Relaxed structures from a DFT study of CH3C(C)CCH3 adsorbed on Ru/Si-terminated CsCl-type RuSi(110)

They can include metastable forms and reference structures, such as a clean host or a free molecule. Learned potentials proposed many of the starting structures, and made any amorphous part.

A slab (C5H6Ru32Si32), relaxed in rev-vdW-DF2 with the first 32 atoms held:
75
Lattice="10.1525 0 0 -3.3842 9.5719 0 0 0 25" pbc="T T F"
Ru 0.846 1.196 6
Si 3.384 1.196 6
Ru 5.922 1.196 6
Si 8.46 1.196 6
Si 0 3.59 6
Ru 2.538 3.59 6
Si 5.076 3.59 6
Ru 7.614 3.59 6
Ru -0.846 5.982 6
Si 1.692 5.982 6
Ru 4.23 5.982 6
Si 6.768 5.982 6
Si -1.692 8.375 6
Ru 0.846 8.375 6
Si 3.384 8.375 6
Ru 5.922 8.375 6
Si 0 0 8.072
Ru 2.538 0 8.072
Si 5.076 0 8.072
Ru 7.614 0 8.072
Ru -0.846 2.393 8.072
Si 1.692 2.393 8.072
Ru 4.23 2.393 8.072
Si 6.768 2.393 8.072
Si -1.692 4.786 8.072
Ru 0.846 4.786 8.072
Si 3.384 4.786 8.072
Ru 5.922 4.786 8.072
Ru -2.538 7.179 8.072
Si 0 7.179 8.072
Ru 2.538 7.179 8.072
Si 5.076 7.179 8.072
Ru 0.825 1.207 10.069
Ru 5.908 1.159 10.079
Ru 2.53 3.594 10.099
Ru 7.598 3.565 10.053
Ru 4.241 5.967 10.102
Ru 5.895 8.383 10.069
Si 3.396 1.218 10.155
Si 8.453 1.197 10.172
Si -0.015 3.595 10.17
Si 5.101 3.589 10.175
Ru -0.84 5.952 10.179
Si 1.711 5.986 10.189
Si 6.772 5.982 10.175
Ru 0.842 8.33 10.156
Si -1.729 8.41 10.15
Si 3.392 8.384 10.156
Ru 2.52 0.102 12.092
Ru -0.843 2.413 12.091
Ru 4.29 2.383 12.117
Ru 6.023 4.776 12.141
Ru 7.526 7.258 12.115
Ru 4.206 9.562 12.121
Si 6.806 2.399 12.225
Ru 0.995 4.669 12.216
Si 3.533 4.729 12.249
Ru 2.642 7.096 12.191
Si -0.234 7.399 12.232
Si -0.002 0.075 12.252
Si 1.759 2.385 12.294
Si 5.059 7.148 12.329
Si 1.686 9.533 12.254
Si -1.651 5.004 12.555
C 0.997 6.541 13.281
C -0.467 4.748 14.045
C 0.696 5.549 14.274
H 8.547 3.002 14.702
C -0.79 3.657 15.043
H 0.078 3.023 15.283
H 2.51 5.934 15.355
C 1.586 5.352 15.474
H 1.851 4.298 15.634
H -1.128 4.127 15.985
H 1.067 5.706 16.381

A slab (C5H6Ru32Si32), relaxed in rev-vdW-DF2 with the first 32 atoms held:
75
Lattice="10.1525 0 0 -3.3842 9.5719 0 0 0 25" pbc="T T F"
Ru 0.846 1.196 6
Si 3.384 1.196 6
Ru 5.922 1.196 6
Si 8.46 1.196 6
Si 0 3.59 6
Ru 2.538 3.59 6
Si 5.076 3.59 6
Ru 7.614 3.59 6
Ru -0.846 5.982 6
Si 1.692 5.982 6
Ru 4.23 5.982 6
Si 6.768 5.982 6
Si -1.692 8.375 6
Ru 0.846 8.375 6
Si 3.384 8.375 6
Ru 5.922 8.375 6
Si 0 0 8.072
Ru 2.538 0 8.072
Si 5.076 0 8.072
Ru 7.614 0 8.072
Ru -0.846 2.393 8.072
Si 1.692 2.393 8.072
Ru 4.23 2.393 8.072
Si 6.768 2.393 8.072
Si -1.692 4.786 8.072
Ru 0.846 4.786 8.072
Si 3.384 4.786 8.072
Ru 5.922 4.786 8.072
Ru -2.538 7.179 8.072
Si 0 7.179 8.072
Ru 2.538 7.179 8.072
Si 5.076 7.179 8.072
Ru -0.851 6.01 10.043
Ru 5.934 1.17 10.081
Ru 7.606 3.553 10.059
Si 1.71 6.001 10.116
Ru 4.228 5.981 10.077
Ru 0.865 8.378 10.07
Ru 5.934 8.376 10.097
Ru 0.816 1.239 10.175
Si 3.409 1.171 10.169
Si 8.459 1.185 10.185
Si -0.034 3.619 10.188
Ru 2.517 3.577 10.152
Si 5.079 3.597 10.163
Si 6.801 5.97 10.207
Si -1.694 8.36 10.181
Si 3.381 8.374 10.184
Ru 4.311 2.366 12.109
Ru 5.918 4.795 12.116
Ru 0.73 4.886 12.127
Ru 2.505 7.13 12.108
Ru -0.81 9.497 12.116
Ru 4.238 9.558 12.126
Si 0.013 0.018 12.24
Si 6.769 2.435 12.185
Ru 9.212 2.498 12.222
Si 5.034 7.16 12.224
Ru 7.59 7.18 12.17
Si 1.703 9.534 12.238
Si 3.382 4.741 12.265
Si 1.946 2.247 12.358
Si -0.077 7.126 12.363
Si -1.729 4.893 12.879
C 0.725 3.235 13.323
C -0.23 2.931 14.349
C 8.675 3.616 14.272
H 6.624 3.742 14.967
H 0.942 1.31 15.156
C 7.588 3.311 15.271
C 0.086 1.938 15.437
H 7.441 2.233 15.443
H 9.384 1.289 15.673
H 7.865 3.77 16.237
H 0.356 2.486 16.356

A slab (C5H6Ru32Si32), relaxed in rev-vdW-DF2 with the first 32 atoms held:
75
Lattice="10.1525 0 0 -3.3842 9.5719 0 0 0 25" pbc="T T F"
Ru 0.846 1.196 6
Si 3.384 1.196 6
Ru 5.922 1.196 6
Si 8.46 1.196 6
Si 0 3.59 6
Ru 2.538 3.59 6
Si 5.076 3.59 6
Ru 7.614 3.59 6
Ru -0.846 5.982 6
Si 1.692 5.982 6
Ru 4.23 5.982 6
Si 6.768 5.982 6
Si -1.692 8.375 6
Ru 0.846 8.375 6
Si 3.384 8.375 6
Ru 5.922 8.375 6
Si 0 0 8.072
Ru 2.538 0 8.072
Si 5.076 0 8.072
Ru 7.614 0 8.072
Ru -0.846 2.393 8.072
Si 1.692 2.393 8.072
Ru 4.23 2.393 8.072
Si 6.768 2.393 8.072
Si -1.692 4.786 8.072
Ru 0.846 4.786 8.072
Si 3.384 4.786 8.072
Ru 5.922 4.786 8.072
Ru -2.538 7.179 8.072
Si 0 7.179 8.072
Ru 2.538 7.179 8.072
Si 5.076 7.179 8.072
Ru 0.873 1.189 10.069
Ru 2.527 3.605 10.102
Ru -0.829 6.006 10.052
Ru 4.238 5.978 10.099
Ru 0.86 8.412 10.079
Ru 5.943 8.365 10.069
Si 3.376 1.188 10.155
Ru 5.927 1.242 10.156
Si 8.497 1.161 10.151
Si -0.004 3.59 10.175
Si 5.057 3.586 10.189
Ru 7.608 3.619 10.179
Si 1.667 5.983 10.175
Si 6.784 5.977 10.17
Si -1.685 8.374 10.172
Si 3.373 8.354 10.155
Ru 2.563 0.009 12.121
Ru -0.758 2.315 12.115
Ru 0.745 4.796 12.141
Ru 2.478 7.189 12.117
Ru 7.612 7.158 12.091
Ru 4.248 9.471 12.093
Si 7.002 2.173 12.233
Ru 4.125 2.476 12.19
Si 3.235 4.843 12.248
Ru 5.773 4.903 12.216
Si -0.038 7.172 12.225
Si 5.083 0.038 12.253
Si 1.709 2.423 12.329
Si 5.009 7.187 12.294
Si 6.771 9.497 12.252
Si 8.418 4.567 12.557
C 5.77 3.03 13.282
C 7.234 4.821 14.048
C 6.07 4.022 14.275
H -1.765 6.553 14.717
C 7.558 5.91 15.049
H 4.244 3.655 15.342
H 6.696 6.558 15.274
C 5.177 4.219 15.472
H 4.931 5.276 15.646
H 7.875 5.439 15.997
H 5.685 3.843 16.377

A slab (C5H6Ru32Si32), relaxed in rev-vdW-DF2 with the first 32 atoms held:
75
Lattice="10.1525 0 0 -3.3842 9.5719 0 0 0 25" pbc="T T F"
Ru 0.846 1.196 6
Si 3.384 1.196 6
Ru 5.922 1.196 6
Si 8.46 1.196 6
Si 0 3.59 6
Ru 2.538 3.59 6
Si 5.076 3.59 6
Ru 7.614 3.59 6
Ru -0.846 5.982 6
Si 1.692 5.982 6
Ru 4.23 5.982 6
Si 6.768 5.982 6
Si -1.692 8.375 6
Ru 0.846 8.375 6
Si 3.384 8.375 6
Ru 5.922 8.375 6
Si 0 0 8.072
Ru 2.538 0 8.072
Si 5.076 0 8.072
Ru 7.614 0 8.072
Ru -0.846 2.393 8.072
Si 1.692 2.393 8.072
Ru 4.23 2.393 8.072
Si 6.768 2.393 8.072
Si -1.692 4.786 8.072
Ru 0.846 4.786 8.072
Si 3.384 4.786 8.072
Ru 5.922 4.786 8.072
Ru -2.538 7.179 8.072
Si 0 7.179 8.072
Ru 2.538 7.179 8.072
Si 5.076 7.179 8.072
Ru 0.856 1.185 10.084
Ru 5.888 1.212 10.123
Ru 2.543 3.583 10.096
Ru 7.605 3.599 10.1
Ru -0.854 5.986 10.08
Ru 4.274 5.963 10.136
Ru 0.852 8.377 10.081
Ru 5.921 8.369 10.096
Si 3.362 1.179 10.184
Si 8.472 1.178 10.181
Si 0.01 3.601 10.161
Si 5.089 3.601 10.212
Si 1.672 5.992 10.17
Si 6.788 6 10.152
Si -1.694 8.362 10.171
Si 3.387 8.375 10.186
Ru -0.781 2.405 12.096
Ru 0.793 4.802 12.122
Ru 7.587 7.141 12.119
Ru 2.526 7.186 12.122
Ru -0.844 9.526 12.118
Ru 4.285 9.524 12.129
Si 6.977 2.45 12.198
Ru 4.123 2.506 12.202
Si 3.269 4.822 12.18
Si 1.693 2.391 12.312
Ru 5.91 4.667 12.279
Si 8.431 4.774 12.34
Si -0.016 7.153 12.294
Si 5.083 7.162 12.288
Si 1.643 9.479 12.31
Si 6.768 9.566 12.266
C 5.776 1.433 13.213
C 5.17 3.669 14.013
C 5.105 2.242 14.212
H 4.685 5.597 14.916
C 4.642 4.527 15.141
H 4.202 0.555 15.198
C 4.433 1.61 15.404
H 3.599 4.274 15.403
H 3.504 2.121 15.69
H 5.256 4.341 16.041
H 5.115 1.641 16.271

A slab (C5H6Ru32Si32), relaxed in rev-vdW-DF2 with the first 32 atoms held:
75
Lattice="10.1525 0 0 -3.3842 9.5719 0 0 0 25" pbc="T T F"
Ru 0.846 1.196 6
Si 3.384 1.196 6
Ru 5.922 1.196 6
Si 8.46 1.196 6
Si 0 3.59 6
Ru 2.538 3.59 6
Si 5.076 3.59 6
Ru 7.614 3.59 6
Ru -0.846 5.982 6
Si 1.692 5.982 6
Ru 4.23 5.982 6
Si 6.768 5.982 6
Si -1.692 8.375 6
Ru 0.846 8.375 6
Si 3.384 8.375 6
Ru 5.922 8.375 6
Si 0 0 8.072
Ru 2.538 0 8.072
Si 5.076 0 8.072
Ru 7.614 0 8.072
Ru -0.846 2.393 8.072
Si 1.692 2.393 8.072
Ru 4.23 2.393 8.072
Si 6.768 2.393 8.072
Si -1.692 4.786 8.072
Ru 0.846 4.786 8.072
Si 3.384 4.786 8.072
Ru 5.922 4.786 8.072
Ru -2.538 7.179 8.072
Si 0 7.179 8.072
Ru 2.538 7.179 8.072
Si 5.076 7.179 8.072
Ru 0.838 1.213 10.075
Ru 5.917 1.19 10.09
Si -0.006 3.58 10.149
Ru 2.565 3.597 10.091
Ru 7.624 3.598 10.08
Ru 4.213 6.006 10.112
Ru 5.906 8.393 10.076
Si 3.388 1.206 10.169
Si 8.462 1.204 10.177
Si 5.09 3.575 10.188
Ru -0.822 5.994 10.158
Si 1.688 5.962 10.183
Si 6.762 5.98 10.159
Ru 0.883 8.334 10.158
Si -1.726 8.401 10.164
Si 3.386 8.384 10.191
Ru 7.61 0.015 12.116
Ru 2.51 0.066 12.102
Ru -0.832 2.421 12.12
Ru 4.252 2.352 12.143
Ru 5.964 4.781 12.116
Ru 7.521 7.192 12.107
Ru 0.949 4.702 12.167
Si 3.497 4.707 12.22
Si -0.007 0.02 12.251
Si 6.783 2.401 12.251
Si -1.656 4.807 12.268
Ru 2.645 7.091 12.287
Si 5.089 7.165 12.277
Si -0.26 7.337 12.292
Si 1.681 9.511 12.256
Si 1.695 2.389 12.372
C 0.894 6.391 13.334
C 2.68 7.064 14.406
C 1.465 6.5 14.66
H 4.665 7.026 15.217
H 3.909 8.618 15.229
C 3.701 7.545 15.373
H 0.505 5.042 15.907
C 0.778 6.109 15.929
H -0.159 6.678 16.049
H 3.388 7.386 16.419
H 1.411 6.287 16.808
